Relaxed structures: I41/a ZrGeO4(001) on Fm-3m BaSe(100)

1 cell of ZrGeO4(001) on 1 of BaSe(100), with [010] along [011]; the film is strained by −4.0% and −4.0% in the plane and +3.9% along its normal. The learned potential PET-MAD placed the film on the substrate, for up to three pairs of terminations. DFT then relaxed up to 6 Å on each side of the interface, with the rest of the substrate held and the rest of the film rigid, and the same atoms of each slab alone.

The interface (6 Ba, 7 Ge, 28 O, 6 Se and 7 Zr atoms), relaxed in r2SCAN+rVV10:
54
Lattice="4.6734 0 0 0 4.6734 0 0 0 50.4" pbc="T T F"
Se 0.002 0.005 6.634
Ba 2.339 2.341 6.656
Ba 0.003 0.005 9.886
Se 2.338 2.343 9.892
Se 0 0 13.207
Ba 2.337 2.337 13.207
Ba 0 0 16.511
Se 2.337 2.337 16.511
Ba 2.342 2.328 19.819
Se 0.006 4.665 19.8
Se 2.348 2.321 23.13
Ba 0.012 4.657 23.081
O 0.901 1.085 25.488
O 3.82 3.524 25.488
Zr 2.359 2.307 26.273
Ge 0.023 4.642 26.5
O 3.419 0.872 27.27
O 1.301 3.74 27.272
O 1.222 1.427 28.211
O 3.498 3.185 28.212
Ge 0.024 2.306 29.116
Zr 2.36 4.643 29.129
O 3.868 1.075 30.029
O 0.852 3.537 30.029
O 1.551 1.057 30.965
O 3.17 3.557 30.967
Ge 2.361 2.306 31.869
Zr 0.025 4.642 31.868
O 3.608 1.493 32.772
O 1.107 3.111 32.769
O 1.108 0.775 33.708
O 3.607 3.829 33.704
Zr 0.024 2.306 34.609
Ge 2.361 4.642 34.61
O 3.17 1.22 35.51
O 1.551 3.393 35.512
O 0.833 1.22 36.448
O 3.888 3.394 36.446
Zr 2.361 2.305 37.349
Ge 0.024 4.643 37.35
O 3.443 0.775 38.25
O 1.272 3.83 38.252
O 1.269 1.485 39.193
O 3.448 3.118 39.194
Ge 0.023 2.302 40.095
Zr 2.359 4.639 40.089
O 3.873 1.038 40.96
O 0.842 3.57 40.959
O 1.508 1.125 41.988
O 3.208 3.482 41.989
Zr 0.022 4.639 42.756
Ge 2.358 2.303 42.99
O 3.548 1.289 43.784
O 1.168 3.317 43.784

The strained slab of I41/a ZrGeO4(001) alone (7 Ge, 28 O and 7 Zr atoms), relaxed in r2SCAN+rVV10:
42
Lattice="4.6734 0 0 0 4.6734 0 0 0 32" pbc="T T F"
O 1.043 1.158 6.819
O 3.697 3.446 6.819
Ge 0.034 4.638 7.61
Zr 2.37 2.302 7.84
O 3.532 0.816 8.618
O 1.208 3.788 8.618
O 1.301 1.48 9.642
O 3.439 3.124 9.643
Ge 0.033 2.302 10.507
Zr 2.37 4.639 10.518
O 3.888 1.059 11.413
O 0.851 3.546 11.412
O 1.56 1.053 12.357
O 3.179 3.553 12.36
Ge 2.37 2.302 13.261
Zr 0.034 4.638 13.26
O 3.618 1.489 14.164
O 1.116 3.108 14.161
O 1.117 0.771 15.1
O 3.616 3.826 15.096
Zr 0.033 2.302 16.001
Ge 2.37 4.638 16.002
O 3.18 1.216 16.902
O 1.56 3.389 16.904
O 0.842 1.216 17.84
O 3.897 3.39 17.838
Zr 2.371 2.301 18.741
Ge 0.034 4.639 18.742
O 3.453 0.771 19.642
O 1.281 3.826 19.645
O 1.278 1.481 20.585
O 3.458 3.114 20.586
Ge 0.032 2.298 21.487
Zr 2.368 4.635 21.481
O 3.883 1.034 22.352
O 0.852 3.566 22.351
O 1.518 1.121 23.38
O 3.217 3.478 23.381
Zr 0.031 4.635 24.148
Ge 2.367 2.299 24.382
O 3.557 1.285 25.176
O 1.178 3.314 25.176
